Relaxed surfaces of ErRh3Ir3Ge4 (P-6m2)

Miller indices refer to the conventional cell with roughly a = 7.2 Å, c = 3.9 Å. A slab's termination, or an adsorbate's site, needn't be the most stable one. Unless it was free, the lattice is the bulk crystal's, which may come from another functional.

A (20-21) slab (3 Er, 12 Ge, 9 Ir and 9 Rh atoms), relaxed in RPBE with the first 16 atoms held:
33
Lattice="7.2654 0 0 3.6327 9.9829 0 0 0 21.6622" pbc="T T F"
Ge 7.265 2.624 6.33
Ir 7.265 0.119 6.803
Ir 5.893 4.681 6.97
Ir 8.638 4.681 6.97
Rh 7.265 7.203 6.986
Er 3.633 6.968 7.377
Ge 5.826 9.249 7.388
Ge 8.704 9.249 7.388
Rh 2.176 1.861 7.501
Rh 5.089 1.861 7.501
Ge 3.633 3.924 7.575
Ge 7.265 5.652 8.832
Ir 7.265 3.079 8.928
Rh 3.633 0.27 9.314
Ir 5.797 7.691 9.395
Ir 8.734 7.691 9.395
Er 3.633 9.973 9.613
Rh 2.189 4.836 9.773
Rh 5.076 4.836 9.773
Ge 2.174 2.313 9.898
Ge 5.092 2.313 9.898
Ge 3.633 6.877 10.341
Ir 7.265 6.103 11.347
Ge 7.265 8.784 11.43
Er 7.265 3.079 11.813
Rh 3.633 3.311 11.776
Ir 2.138 0.863 11.856
Ir 5.127 0.863 11.856
Rh 5.058 7.924 12.087
Rh 9.472 7.924 12.087
Ge 2.174 5.387 12.311
Ge 5.091 5.387 12.311
Ge 3.633 9.942 12.701

A (20-21) slab (3 Er, 12 Ge, 9 Ir and 9 Rh atoms), relaxed in RPBE with the first 17 atoms held:
33
Lattice="7.2654 0 0 3.6327 9.9829 0 0 0 21.6622" pbc="T T F"
Ge 3.633 9.945 6.426
Ge 2.184 5.399 6.844
Ge 5.081 5.399 6.844
Rh 5.059 7.934 7.064
Rh 9.472 7.934 7.064
Ir 2.132 0.86 7.285
Ir 5.133 0.86 7.285
Er 7.265 3.104 7.325
Rh 3.633 3.298 7.39
Ge 7.265 8.788 7.732
Ir 7.265 6.111 7.807
Ge 3.633 6.933 8.832
Ge 2.124 2.277 9.247
Ge 5.141 2.277 9.247
Rh 2.187 4.856 9.349
Rh 5.078 4.856 9.349
Er 0 0 9.516
Rh 3.633 0.192 9.836
Ir 5.797 7.742 9.778
Ir 8.734 7.742 9.778
Ir 7.265 3.098 10.216
Ge 7.265 5.649 10.252
Rh 2.181 1.851 11.641
Rh 5.084 1.851 11.641
Ge 3.633 3.92 11.593
Er 3.633 6.97 11.781
Ge 5.829 9.252 11.809
Ge 8.702 9.252 11.809
Rh 7.265 7.176 12.14
Ir 5.897 4.695 12.16
Ir 8.634 4.695 12.16
Ir 7.265 0.137 12.363
Ge 7.265 2.635 12.81

A (20-21) slab with N added as an adsorbate (3 Er, 12 Ge, 9 Ir, 1 N and 9 Rh atoms), relaxed in RPBE with the first 17 atoms held:
34
Lattice="7.2654 0 0 3.6327 9.9829 0 0 0 21.6622" pbc="T T F"
Ge 3.633 9.945 6.426
Ge 2.184 5.399 6.844
Ge 5.081 5.399 6.844
Rh 5.059 7.934 7.064
Rh 9.472 7.934 7.064
Ir 2.132 0.86 7.285
Ir 5.133 0.86 7.285
Er 7.265 3.104 7.325
Rh 3.633 3.298 7.39
Ge 7.265 8.788 7.732
Ir 7.265 6.111 7.807
Ge 3.633 6.933 8.832
Ge 2.124 2.277 9.247
Ge 5.141 2.277 9.247
Rh 2.187 4.856 9.349
Rh 5.078 4.856 9.349
Er 0 0 9.516
Rh 3.633 0.225 9.819
Ir 5.818 7.735 9.787
Ir 8.713 7.735 9.787
Ir 7.265 3.085 10.219
Ge 7.265 5.611 10.218
Rh 2.17 1.861 11.665
Rh 5.096 1.861 11.665
Ge 3.633 3.911 11.684
Er 3.633 6.962 11.751
Ge 5.855 9.273 11.783
Ge 8.676 9.273 11.783
Rh 7.265 7.14 12.178
Ir 5.924 4.675 12.273
Ir 8.607 4.675 12.273
Ir 3.633 9.944 12.401
Ge 7.265 2.422 12.739
N 7.265 5.603 13.365

A (20-21) slab with N added as an adsorbate (3 Er, 12 Ge, 9 Ir, 1 N and 9 Rh atoms), relaxed in RPBE with the first 16 atoms held:
34
Lattice="7.2654 0 0 3.6327 9.9829 0 0 0 21.6622" pbc="T T F"
Ge 7.265 2.624 6.33
Ir 7.265 0.119 6.803
Ir 5.893 4.681 6.97
Ir 8.638 4.681 6.97
Rh 7.265 7.203 6.986
Er 3.633 6.968 7.377
Ge 5.826 9.249 7.388
Ge 8.704 9.249 7.388
Rh 2.176 1.861 7.501
Rh 5.089 1.861 7.501
Ge 3.633 3.924 7.575
Ge 7.265 5.652 8.832
Ir 7.265 3.079 8.928
Rh 3.633 0.27 9.314
Ir 5.797 7.691 9.395
Ir 8.734 7.691 9.395
Er 3.633 9.946 9.569
Rh 2.198 4.831 9.781
Rh 5.067 4.83 9.781
Ge 2.17 2.292 9.904
Ge 5.095 2.292 9.904
Ge 3.633 6.877 10.347
Ir 7.265 6.136 11.35
Ge 7.265 8.77 11.378
Er 7.266 3.12 11.787
Rh 3.633 3.365 11.867
Ir 2.215 0.92 12.013
Ir 5.049 0.92 12.012
Rh 5.051 8.006 12.071
Rh 9.479 8.007 12.07
Ge 2.165 5.463 12.335
Ge 5.101 5.463 12.335
Ge 7.265 0.008 12.734
N 3.633 1.786 13.044
